Relaxed structures: CdGa4Bi4Te

In CdGa4Bi4Te, every Bi atom was replaced by P, As or Sb. Each began in the structure of CdGa4Bi4Te, and the atoms and the lattice relaxed within its symmetry.

CdGa4Bi4Te (R3m), relaxed in SOGGA (VASP):
{"group": "R3m", "cell": {"a": 4.479, "c": 54.889}, "sites": [["Bi", "3a", 0, 0, 0.1447], ["Bi", "3a", 0, 0, 0.5441], ["Bi", "3a", 0, 0, 0.7455], ["Bi", "3a", 0, 0, 0.9433], ["Cd", "3a", 0, 0, 0.995], ["Ga", "3a", 0, 0, 0.1945], ["Ga", "3a", 0, 0, 0.3965], ["Ga", "3a", 0, 0, 0.5939], ["Ga", "3a", 0, 0, 0.7953], ["Te", "3a", 0, 0, 0.3482]]}

CdGa4Bi4Te (R3m), relaxed in r2SCAN+D3(BJ)-ATM (our DFT code):
{"group": "R3m", "cell": {"a": 4.494, "c": 55.282}, "sites": [["Bi", "3a", 0, 0, 0.1448], ["Bi", "3a", 0, 0, 0.544], ["Bi", "3a", 0, 0, 0.7457], ["Bi", "3a", 0, 0, 0.9432], ["Cd", "3a", 0, 0, 0.9948], ["Ga", "3a", 0, 0, 0.1944], ["Ga", "3a", 0, 0, 0.3967], ["Ga", "3a", 0, 0, 0.5936], ["Ga", "3a", 0, 0, 0.7954], ["Te", "3a", 0, 0, 0.3486]]}

CdGa4Bi4Te (R3m), relaxed in optB88-vdW (CP2K):
{"group": "R3m", "cell": {"a": 4.61, "c": 56.425}, "sites": [["Bi", "3a", 0, 0, 0.0569], ["Bi", "3a", 0, 0, 0.2544], ["Bi", "3a", 0, 0, 0.4559], ["Bi", "3a", 0, 0, 0.8552], ["Cd", "3a", 0, 0, 0.0053], ["Ga", "3a", 0, 0, 0.2044], ["Ga", "3a", 0, 0, 0.406], ["Ga", "3a", 0, 0, 0.6034], ["Ga", "3a", 0, 0, 0.8054], ["Te", "3a", 0, 0, 0.6518]]}

CdGa4P4Te (R3m), relaxed in PBEsol (our DFT code):
{"group": "R3m", "cell": {"a": 3.933, "c": 50.035}, "sites": [["Cd", "3a", 0, 0, 0.9869], ["Ga", "3a", 0, 0, 0.1941], ["Ga", "3a", 0, 0, 0.4033], ["Ga", "3a", 0, 0, 0.5896], ["Ga", "3a", 0, 0, 0.7985], ["P", "3a", 0, 0, 0.1467], ["P", "3a", 0, 0, 0.5422], ["P", "3a", 0, 0, 0.7511], ["P", "3a", 0, 0, 0.9377], ["Te", "3a", 0, 0, 0.3511]]}

CdGa4P4Te (R3m), relaxed in SOGGA (VASP):
{"group": "R3m", "cell": {"a": 3.915, "c": 49.871}, "sites": [["Cd", "3a", 0, 0, 0.9869], ["Ga", "3a", 0, 0, 0.194], ["Ga", "3a", 0, 0, 0.4035], ["Ga", "3a", 0, 0, 0.5894], ["Ga", "3a", 0, 0, 0.7986], ["P", "3a", 0, 0, 0.1467], ["P", "3a", 0, 0, 0.5421], ["P", "3a", 0, 0, 0.7512], ["P", "3a", 0, 0, 0.9375], ["Te", "3a", 0, 0, 0.3513]]}

CdGa4P4Te (R3m), relaxed in r2SCAN+D3(BJ)-ATM (our DFT code):
{"group": "R3m", "cell": {"a": 3.93, "c": 50.099}, "sites": [["Cd", "3a", 0, 0, 0.9869], ["Ga", "3a", 0, 0, 0.194], ["Ga", "3a", 0, 0, 0.4034], ["Ga", "3a", 0, 0, 0.5894], ["Ga", "3a", 0, 0, 0.7986], ["P", "3a", 0, 0, 0.1467], ["P", "3a", 0, 0, 0.5421], ["P", "3a", 0, 0, 0.7513], ["P", "3a", 0, 0, 0.9375], ["Te", "3a", 0, 0, 0.3514]]}

CdGa4P4Te (R3m), relaxed in optB88-vdW (CP2K):
{"group": "R3m", "cell": {"a": 4.005, "c": 50.998}, "sites": [["Cd", "3a", 0, 0, 0.0134], ["Ga", "3a", 0, 0, 0.201], ["Ga", "3a", 0, 0, 0.411], ["Ga", "3a", 0, 0, 0.596], ["Ga", "3a", 0, 0, 0.8062], ["P", "3a", 0, 0, 0.0629], ["P", "3a", 0, 0, 0.2484], ["P", "3a", 0, 0, 0.4582], ["P", "3a", 0, 0, 0.8532], ["Te", "3a", 0, 0, 0.6486]]}

CdGa4As4Te (R3m), relaxed in PBEsol (our DFT code):
{"group": "R3m", "cell": {"a": 4.075, "c": 51.355}, "sites": [["As", "3a", 0, 0, 0.1462], ["As", "3a", 0, 0, 0.5427], ["As", "3a", 0, 0, 0.7497], ["As", "3a", 0, 0, 0.9392], ["Cd", "3a", 0, 0, 0.9891], ["Ga", "3a", 0, 0, 0.1942], ["Ga", "3a", 0, 0, 0.4014], ["Ga", "3a", 0, 0, 0.5907], ["Ga", "3a", 0, 0, 0.7977], ["Te", "3a", 0, 0, 0.3503]]}

CdGa4As4Te (R3m), relaxed in SOGGA (VASP):
{"group": "R3m", "cell": {"a": 4.059, "c": 51.209}, "sites": [["As", "3a", 0, 0, 0.1462], ["As", "3a", 0, 0, 0.5427], ["As", "3a", 0, 0, 0.7497], ["As", "3a", 0, 0, 0.9391], ["Cd", "3a", 0, 0, 0.989], ["Ga", "3a", 0, 0, 0.1942], ["Ga", "3a", 0, 0, 0.4014], ["Ga", "3a", 0, 0, 0.5907], ["Ga", "3a", 0, 0, 0.7977], ["Te", "3a", 0, 0, 0.3505]]}

CdGa4As4Te (R3m), relaxed in r2SCAN+D3(BJ)-ATM (our DFT code):
{"group": "R3m", "cell": {"a": 4.067, "c": 51.375}, "sites": [["As", "3a", 0, 0, 0.1463], ["As", "3a", 0, 0, 0.5426], ["As", "3a", 0, 0, 0.7499], ["As", "3a", 0, 0, 0.9389], ["Cd", "3a", 0, 0, 0.9889], ["Ga", "3a", 0, 0, 0.1941], ["Ga", "3a", 0, 0, 0.4016], ["Ga", "3a", 0, 0, 0.5905], ["Ga", "3a", 0, 0, 0.7978], ["Te", "3a", 0, 0, 0.3507]]}

CdGa4As4Te (R3m), relaxed in optB88-vdW (CP2K):
{"group": "R3m", "cell": {"a": 4.168, "c": 52.486}, "sites": [["As", "3a", 0, 0, 0.1463], ["As", "3a", 0, 0, 0.5426], ["As", "3a", 0, 0, 0.7498], ["As", "3a", 0, 0, 0.9389], ["Cd", "3a", 0, 0, 0.9889], ["Ga", "3a", 0, 0, 0.1943], ["Ga", "3a", 0, 0, 0.4017], ["Ga", "3a", 0, 0, 0.5905], ["Ga", "3a", 0, 0, 0.7978], ["Te", "3a", 0, 0, 0.3505]]}

CdGa4Sb4Te (R3m), relaxed in SOGGA (VASP):
{"group": "R3m", "cell": {"a": 4.339, "c": 53.774}, "sites": [["Cd", "3a", 0, 0, 0.9931], ["Ga", "3a", 0, 0, 0.1945], ["Ga", "3a", 0, 0, 0.3979], ["Ga", "3a", 0, 0, 0.5929], ["Ga", "3a", 0, 0, 0.796], ["Sb", "3a", 0, 0, 0.1453], ["Sb", "3a", 0, 0, 0.5437], ["Sb", "3a", 0, 0, 0.7468], ["Sb", "3a", 0, 0, 0.9421], ["Te", "3a", 0, 0, 0.349]]}

CdGa4Sb4Te (R3m), relaxed in r2SCAN+D3(BJ)-ATM (our DFT code):
{"group": "R3m", "cell": {"a": 4.354, "c": 54.083}, "sites": [["Cd", "3a", 0, 0, 0.0071], ["Ga", "3a", 0, 0, 0.2039], ["Ga", "3a", 0, 0, 0.4073], ["Ga", "3a", 0, 0, 0.602], ["Ga", "3a", 0, 0, 0.8056], ["Sb", "3a", 0, 0, 0.0581], ["Sb", "3a", 0, 0, 0.253], ["Sb", "3a", 0, 0, 0.4564], ["Sb", "3a", 0, 0, 0.8547], ["Te", "3a", 0, 0, 0.6507]]}

CdGa4Sb4Te (R3m), relaxed in optB88-vdW (CP2K):
{"group": "R3m", "cell": {"a": 4.457, "c": 55.225}, "sites": [["Cd", "3a", 0, 0, 0.007], ["Ga", "3a", 0, 0, 0.2039], ["Ga", "3a", 0, 0, 0.4073], ["Ga", "3a", 0, 0, 0.602], ["Ga", "3a", 0, 0, 0.8055], ["Sb", "3a", 0, 0, 0.058], ["Sb", "3a", 0, 0, 0.2531], ["Sb", "3a", 0, 0, 0.4564], ["Sb", "3a", 0, 0, 0.8547], ["Te", "3a", 0, 0, 0.6509]]}

CdGa4Sb4Te (R3m), held on the lattice of CdGa4Bi4Te, relaxed in r2SCAN (our DFT code):
{"group": "R3m", "cell": {"a": 4.516, "c": 55.527}, "sites": [["Cd", "3a", 0, 0, 0.9933], ["Ga", "3a", 0, 0, 0.1945], ["Ga", "3a", 0, 0, 0.3979], ["Ga", "3a", 0, 0, 0.5929], ["Ga", "3a", 0, 0, 0.796], ["Sb", "3a", 0, 0, 0.1452], ["Sb", "3a", 0, 0, 0.5436], ["Sb", "3a", 0, 0, 0.7467], ["Sb", "3a", 0, 0, 0.942], ["Te", "3a", 0, 0, 0.349]]}

CdGa4Sb4Te (R3m), held on the lattice of CdGa4Bi4Te, relaxed in PBEsol (our DFT code):
{"group": "R3m", "cell": {"a": 4.499, "c": 55.131}, "sites": [["Cd", "3a", 0, 0, 0.9935], ["Ga", "3a", 0, 0, 0.1946], ["Ga", "3a", 0, 0, 0.3977], ["Ga", "3a", 0, 0, 0.5931], ["Ga", "3a", 0, 0, 0.796], ["Sb", "3a", 0, 0, 0.1452], ["Sb", "3a", 0, 0, 0.5437], ["Sb", "3a", 0, 0, 0.7465], ["Sb", "3a", 0, 0, 0.9423], ["Te", "3a", 0, 0, 0.3486]]}

CdGa4Sb4Te (R3m), held on the lattice of CdGa4Bi4Te, relaxed in SOGGA (VASP):
{"group": "R3m", "cell": {"a": 4.479, "c": 54.888}, "sites": [["Cd", "3a", 0, 0, 0.9935], ["Ga", "3a", 0, 0, 0.1946], ["Ga", "3a", 0, 0, 0.3978], ["Ga", "3a", 0, 0, 0.5931], ["Ga", "3a", 0, 0, 0.796], ["Sb", "3a", 0, 0, 0.1452], ["Sb", "3a", 0, 0, 0.5437], ["Sb", "3a", 0, 0, 0.7466], ["Sb", "3a", 0, 0, 0.9422], ["Te", "3a", 0, 0, 0.3487]]}

CdGa4Sb4Te (R3m), held on the lattice of CdGa4Bi4Te, relaxed in r2SCAN+D3(BJ)-ATM (our DFT code):
{"group": "R3m", "cell": {"a": 4.494, "c": 55.281}, "sites": [["Cd", "3a", 0, 0, 0.9933], ["Ga", "3a", 0, 0, 0.1945], ["Ga", "3a", 0, 0, 0.3979], ["Ga", "3a", 0, 0, 0.5928], ["Ga", "3a", 0, 0, 0.796], ["Sb", "3a", 0, 0, 0.1452], ["Sb", "3a", 0, 0, 0.5436], ["Sb", "3a", 0, 0, 0.7468], ["Sb", "3a", 0, 0, 0.942], ["Te", "3a", 0, 0, 0.3491]]}

CdGa4Sb4Te (R3m), held on the lattice of CdGa4Bi4Te, relaxed in optB88-vdW (CP2K):
{"group": "R3m", "cell": {"a": 4.611, "c": 56.42}, "sites": [["Cd", "3a", 0, 0, 0.9937], ["Ga", "3a", 0, 0, 0.1943], ["Ga", "3a", 0, 0, 0.3982], ["Ga", "3a", 0, 0, 0.593], ["Ga", "3a", 0, 0, 0.7958], ["Sb", "3a", 0, 0, 0.1449], ["Sb", "3a", 0, 0, 0.5436], ["Sb", "3a", 0, 0, 0.7465], ["Sb", "3a", 0, 0, 0.9422], ["Te", "3a", 0, 0, 0.3489]]}
